Relaxed crystal structures

HfTe3 (P21/m), relaxed in optB86b-vdW:
{"group": "P2_1/m", "cell": {"a": 5.925, "b": 3.878, "c": 10.099, "beta": 98.11}, "sites": [["Hf", "2e", 0.2099, 0.25, 0.3314], ["Te", "2e", 0.0749, 0.25, 0.8322], ["Te", "2e", 0.59, 0.25, 0.8377], ["Te", "2e", 0.7361, 0.25, 0.4461]]}

Hf3Te2 (I4/mmm), relaxed in optB86b-vdW:
{"group": "I4/mmm", "cell": {"a": 3.682, "c": 18.042}, "sites": [["Hf", "2a", 0, 0, 0], ["Hf", "4e", 0, 0, 0.4061], ["Te", "4e", 0, 0, 0.1682]]}

LiHf3Te6 (P-3m1), relaxed in optB86b-vdW:
{"group": "P-3m1", "cell": {"a": 3.951, "c": 20.443}, "sites": [["Li", "1a", 0, 0, 0], ["Hf", "1b", 0, 0, 0.5], ["Hf", "2c", 0, 0, 0.1754], ["Te", "2d", "1/3", "2/3", 0.0864], ["Te", "2d", "1/3", "2/3", 0.4135], ["Te", "2d", "1/3", "2/3", 0.7396]]}

BeHfTe (Cmcm), relaxed in optB86b-vdW:
{"group": "Cmcm", "cell": {"a": 3.675, "b": 17.644, "c": 3.672}, "sites": [["Be", "4c", 0, 0.0282, 0.25], ["Hf", "4c", 0, 0.424, 0.25], ["Te", "4c", 0, 0.1641, 0.25]]}

HfTe (P4/nmm), relaxed in optB86b-vdW:
{"group": "P4/nmm", "origin": 2, "cell": {"a": 3.708, "c": 7.062}, "sites": [["Hf", "2c", 0.25, 0.25, 0.122], ["Te", "2c", 0.25, 0.25, 0.691]]}

HfSiS (P4/nmm), relaxed in optB86b-vdW:
{"group": "P4/nmm", "origin": 2, "cell": {"a": 3.527, "c": 7.976}, "sites": [["Hf", "2c", 0.25, 0.25, 0.2693], ["Si", "2a", 0.75, 0.25, 0], ["S", "2c", 0.25, 0.25, 0.6192]]}

Hf2NbTe2 (I4/mmm), relaxed in optB86b-vdW:
{"group": "I4/mmm", "cell": {"a": 3.642, "c": 17.904}, "sites": [["Hf", "4e", 0, 0, 0.4122], ["Nb", "2a", 0, 0, 0], ["Te", "4e", 0, 0, 0.1669]]}

HfTe2 (P-3m1), relaxed in optB86b-vdW:
{"group": "P-3m1", "cell": {"a": 3.928, "c": 6.697}, "sites": [["Hf", "1a", 0, 0, 0], ["Te", "2d", "1/3", "2/3", 0.2657]]}

HfNbTe4 (P-3m1), relaxed in optB86b-vdW:
{"group": "P-3m1", "cell": {"a": 3.787, "c": 13.451}, "sites": [["Hf", "1a", 0, 0, 0], ["Nb", "1b", 0, 0, 0.5], ["Te", "2d", "1/3", "2/3", 0.1371], ["Te", "2d", "1/3", "2/3", 0.633]]}

NaHf3Te6 (P-3m1), relaxed in optB86b-vdW:
{"group": "P-3m1", "cell": {"a": 3.969, "c": 21.174}, "sites": [["Na", "1a", 0, 0, 0], ["Hf", "1b", 0, 0, 0.5], ["Hf", "2c", 0, 0, 0.1879], ["Te", "2d", "1/3", "2/3", 0.1024], ["Te", "2d", "1/3", "2/3", 0.4169], ["Te", "2d", "1/3", "2/3", 0.7308]]}

HfTa2Te6 (C2/m), relaxed in optB86b-vdW:
{"group": "C2/m", "cell": {"a": 14.96, "b": 3.738, "c": 9.462, "beta": 110.62}, "sites": [["Hf", "2a", 0, 0, 0], ["Ta", "4i", 0.3208, 0, 0.6437], ["Te", "4i", 0.0295, 0, 0.3162], ["Te", "4i", 0.3168, 0, 0.3497], ["Te", "4i", 0.3508, 0, 0.9648]]}

HfTeSe (P3m1), relaxed in optB86b-vdW:
{"group": "P3m1", "cell": {"a": 3.827, "c": 6.485}, "sites": [["Hf", "1a", 0, 0, 0], ["Te", "1b", "1/3", "2/3", 0.2872], ["Se", "1c", "2/3", "1/3", 0.769]]}

HfTeS (P3m1), relaxed in optB86b-vdW:
{"group": "P3m1", "cell": {"a": 3.766, "c": 6.353}, "sites": [["Hf", "1a", 0, 0, 0], ["Te", "1b", "1/3", "2/3", 0.2996], ["S", "1c", "2/3", "1/3", 0.793]]}

Hf2TiTe2 (I4/mmm), relaxed in optB86b-vdW:
{"group": "I4/mmm", "cell": {"a": 3.661, "c": 17.611}, "sites": [["Hf", "4e", 0, 0, 0.4112], ["Ti", "2a", 0, 0, 0], ["Te", "4e", 0, 0, 0.166]]}
